Relaxed structures from a DFT study of the etch step CH3F(g) → CH3 (on 1 Ir) + F (on 1 Ir) (CH3F breaking its C-F bond) on bare Ir(111)

They can include metastable forms and reference structures, such as a clean host or a free molecule. Learned potentials proposed many of the starting structures, and made any amorphous part.

A slab (CFH3Ir64), relaxed in r2SCAN+rVV10 with the first 32 atoms held:
69
Lattice="10.8437 0 0 -5.4218 9.3909 0 0 0 22.5" pbc="T T F"
Ir 0 1.565 6
Ir 2.711 1.565 6
Ir 5.422 1.565 6
Ir 8.133 1.565 6
Ir -1.355 3.913 6
Ir 1.355 3.913 6
Ir 4.066 3.913 6
Ir 6.777 3.913 6
Ir -2.711 6.261 6
Ir 0 6.261 6
Ir 2.711 6.261 6
Ir 5.422 6.261 6
Ir -4.066 8.608 6
Ir -1.355 8.608 6
Ir 1.355 8.608 6
Ir 4.066 8.608 6
Ir 1.355 0.783 8.213
Ir 4.066 0.783 8.213
Ir 6.777 0.783 8.213
Ir 9.488 0.783 8.213
Ir 0 3.13 8.213
Ir 2.711 3.13 8.213
Ir 5.422 3.13 8.213
Ir 8.133 3.13 8.213
Ir -1.356 5.478 8.213
Ir 1.355 5.478 8.213
Ir 4.066 5.478 8.213
Ir 6.777 5.478 8.213
Ir -2.711 7.826 8.213
Ir 0 7.826 8.213
Ir 2.711 7.826 8.213
Ir 5.422 7.826 8.213
Ir 2.708 0.002 10.391
Ir 5.419 0.001 10.393
Ir 8.131 0.002 10.389
Ir 10.841 0.002 10.392
Ir 1.353 2.348 10.39
Ir 4.064 2.349 10.393
Ir 6.774 2.349 10.393
Ir 9.485 2.348 10.391
Ir -0.002 4.698 10.399
Ir 2.709 4.697 10.393
Ir 5.419 4.696 10.393
Ir 8.13 4.697 10.393
Ir -1.356 7.043 10.399
Ir 1.351 7.044 10.399
Ir 4.065 7.046 10.39
Ir 6.773 7.045 10.39
Ir 0.001 1.565 12.569
Ir 2.711 1.564 12.569
Ir 5.422 1.565 12.571
Ir 8.133 1.563 12.569
Ir -1.359 3.908 12.568
Ir 1.36 3.908 12.567
Ir 4.067 3.913 12.57
Ir 6.778 3.912 12.57
Ir -2.716 6.26 12.567
Ir 0 6.259 12.582
Ir 2.719 6.259 12.567
Ir 5.423 6.261 12.568
Ir -4.066 8.608 12.569
Ir -1.357 8.613 12.567
Ir 1.358 8.615 12.567
Ir 4.067 8.607 12.569
F -0.035 6.241 15.165
H 1.954 6.296 15.571
H 1.098 7.871 15.589
C 1.041 6.817 15.864
H 0.837 6.694 16.926

A slab (CFH3Ir64), relaxed in r2SCAN+rVV10 with the first 32 atoms held:
69
Lattice="10.8437 0 0 -5.4218 9.3909 0 0 0 22.5" pbc="T T F"
Ir 0 1.565 6
Ir 2.711 1.565 6
Ir 5.422 1.565 6
Ir 8.133 1.565 6
Ir -1.355 3.913 6
Ir 1.355 3.913 6
Ir 4.066 3.913 6
Ir 6.777 3.913 6
Ir -2.711 6.261 6
Ir 0 6.261 6
Ir 2.711 6.261 6
Ir 5.422 6.261 6
Ir -4.066 8.608 6
Ir -1.355 8.608 6
Ir 1.355 8.608 6
Ir 4.066 8.608 6
Ir 1.355 0.783 8.213
Ir 4.066 0.783 8.213
Ir 6.777 0.783 8.213
Ir 9.488 0.783 8.213
Ir 0 3.13 8.213
Ir 2.711 3.13 8.213
Ir 5.422 3.13 8.213
Ir 8.133 3.13 8.213
Ir -1.356 5.478 8.213
Ir 1.355 5.478 8.213
Ir 4.066 5.478 8.213
Ir 6.777 5.478 8.213
Ir -2.711 7.826 8.213
Ir 0 7.826 8.213
Ir 2.711 7.826 8.213
Ir 5.422 7.826 8.213
Ir 2.709 -0.001 10.385
Ir 10.837 -0.001 10.387
Ir 6.773 2.349 10.387
Ir -1.357 2.351 10.385
Ir 1.352 2.358 10.389
Ir 4.06 2.354 10.389
Ir -2.712 4.698 10.389
Ir 0.002 4.716 10.421
Ir 2.708 4.711 10.408
Ir 5.413 4.699 10.387
Ir -1.34 7.038 10.418
Ir 1.352 7.029 10.444
Ir 4.05 7.041 10.404
Ir 6.77 7.046 10.387
Ir 0 9.386 10.392
Ir 2.706 9.384 10.385
Ir 0.001 1.563 12.567
Ir 2.708 1.562 12.567
Ir 5.419 1.567 12.568
Ir 8.132 1.565 12.565
Ir -1.373 3.891 12.56
Ir 1.359 3.884 12.561
Ir 4.079 3.9 12.563
Ir 6.777 3.911 12.565
Ir -2.736 6.259 12.559
Ir -0.017 6.257 12.626
Ir 5.437 6.259 12.559
Ir -4.066 8.61 12.566
Ir -1.367 8.632 12.56
Ir 1.358 8.644 12.562
Ir 4.072 8.627 12.561
Ir 2.739 6.257 12.669
F -0.147 6.251 14.571
C 2.809 6.276 14.776
H 2.689 5.255 15.141
H 3.76 6.681 15.121
H 1.977 6.883 15.129

A slab (CFH3Ir64), relaxed in r2SCAN+rVV10 with the first 32 atoms held:
69
Lattice="10.8437 0 0 -5.4218 9.3909 0 0 0 25" pbc="T T F"
Ir 0 1.565 6
Ir 2.711 1.565 6
Ir 5.422 1.565 6
Ir 8.133 1.565 6
Ir -1.355 3.913 6
Ir 1.355 3.913 6
Ir 4.066 3.913 6
Ir 6.777 3.913 6
Ir -2.711 6.261 6
Ir 0 6.261 6
Ir 2.711 6.261 6
Ir 5.422 6.261 6
Ir -4.066 8.608 6
Ir -1.355 8.608 6
Ir 1.355 8.608 6
Ir 4.066 8.608 6
Ir 1.355 0.783 8.213
Ir 4.066 0.783 8.213
Ir 6.777 0.783 8.213
Ir 9.488 0.783 8.213
Ir 0 3.13 8.213
Ir 2.711 3.13 8.213
Ir 5.422 3.13 8.213
Ir 8.133 3.13 8.213
Ir -1.356 5.478 8.213
Ir 1.355 5.478 8.213
Ir 4.066 5.478 8.213
Ir 6.777 5.478 8.213
Ir -2.711 7.826 8.213
Ir 0 7.826 8.213
Ir 2.711 7.826 8.213
Ir 5.422 7.826 8.213
Ir 2.708 0.002 10.391
Ir 5.419 0.001 10.393
Ir 8.131 0.002 10.389
Ir 10.841 0.002 10.392
Ir 1.354 2.348 10.39
Ir 4.064 2.349 10.393
Ir 6.775 2.349 10.393
Ir 9.485 2.348 10.391
Ir -0.001 4.698 10.399
Ir 2.709 4.697 10.393
Ir 5.419 4.697 10.393
Ir 8.13 4.697 10.393
Ir -1.356 7.043 10.399
Ir 1.352 7.044 10.399
Ir 4.066 7.046 10.39
Ir 6.773 7.045 10.39
Ir 0.001 1.565 12.568
Ir 2.711 1.564 12.569
Ir 5.422 1.566 12.57
Ir 8.133 1.563 12.569
Ir -1.359 3.908 12.568
Ir 1.36 3.908 12.568
Ir 4.068 3.913 12.571
Ir 6.778 3.912 12.57
Ir -2.715 6.26 12.567
Ir 0.001 6.259 12.582
Ir 2.719 6.259 12.567
Ir 5.423 6.261 12.569
Ir -4.066 8.608 12.569
Ir -1.357 8.613 12.567
Ir 1.358 8.615 12.567
Ir 4.067 8.608 12.569
F -0.03 6.246 15.174
H 1.96 6.277 15.572
H 1.13 7.865 15.569
C 1.057 6.816 15.86
H 0.855 6.713 16.925

A slab (CFH3Ir64), relaxed in r2SCAN+rVV10 with the first 32 atoms held:
69
Lattice="10.8437 0 0 -5.4218 9.3909 0 0 0 25" pbc="T T F"
Ir 0 1.565 6
Ir 2.711 1.565 6
Ir 5.422 1.565 6
Ir 8.133 1.565 6
Ir -1.355 3.913 6
Ir 1.355 3.913 6
Ir 4.066 3.913 6
Ir 6.777 3.913 6
Ir -2.711 6.261 6
Ir 0 6.261 6
Ir 2.711 6.261 6
Ir 5.422 6.261 6
Ir -4.066 8.608 6
Ir -1.355 8.608 6
Ir 1.355 8.608 6
Ir 4.066 8.608 6
Ir 1.355 0.783 8.213
Ir 4.066 0.783 8.213
Ir 6.777 0.783 8.213
Ir 9.488 0.783 8.213
Ir 0 3.13 8.213
Ir 2.711 3.13 8.213
Ir 5.422 3.13 8.213
Ir 8.133 3.13 8.213
Ir -1.356 5.478 8.213
Ir 1.355 5.478 8.213
Ir 4.066 5.478 8.213
Ir 6.777 5.478 8.213
Ir -2.711 7.826 8.213
Ir 0 7.826 8.213
Ir 2.711 7.826 8.213
Ir 5.422 7.826 8.213
Ir 2.709 -0.001 10.385
Ir 10.837 -0.001 10.387
Ir 6.773 2.349 10.387
Ir -1.357 2.351 10.385
Ir 1.352 2.358 10.389
Ir 4.06 2.354 10.389
Ir -2.712 4.698 10.389
Ir 0.002 4.716 10.421
Ir 2.708 4.711 10.408
Ir 5.413 4.699 10.387
Ir -1.34 7.038 10.418
Ir 1.352 7.029 10.444
Ir 4.05 7.041 10.404
Ir 6.77 7.046 10.387
Ir 0 9.386 10.392
Ir 2.706 9.384 10.385
Ir 0.001 1.563 12.567
Ir 2.708 1.562 12.567
Ir 5.419 1.567 12.568
Ir 8.132 1.565 12.565
Ir -1.373 3.891 12.56
Ir 1.359 3.884 12.561
Ir 4.079 3.9 12.563
Ir 6.777 3.911 12.565
Ir -2.737 6.259 12.559
Ir -0.017 6.257 12.626
Ir 5.437 6.259 12.559
Ir -4.066 8.61 12.566
Ir -1.367 8.632 12.56
Ir 1.358 8.644 12.562
Ir 4.072 8.627 12.561
Ir 2.739 6.257 12.669
F -0.147 6.251 14.571
C 2.808 6.276 14.776
H 2.689 5.255 15.141
H 3.76 6.681 15.121
H 1.976 6.883 15.129
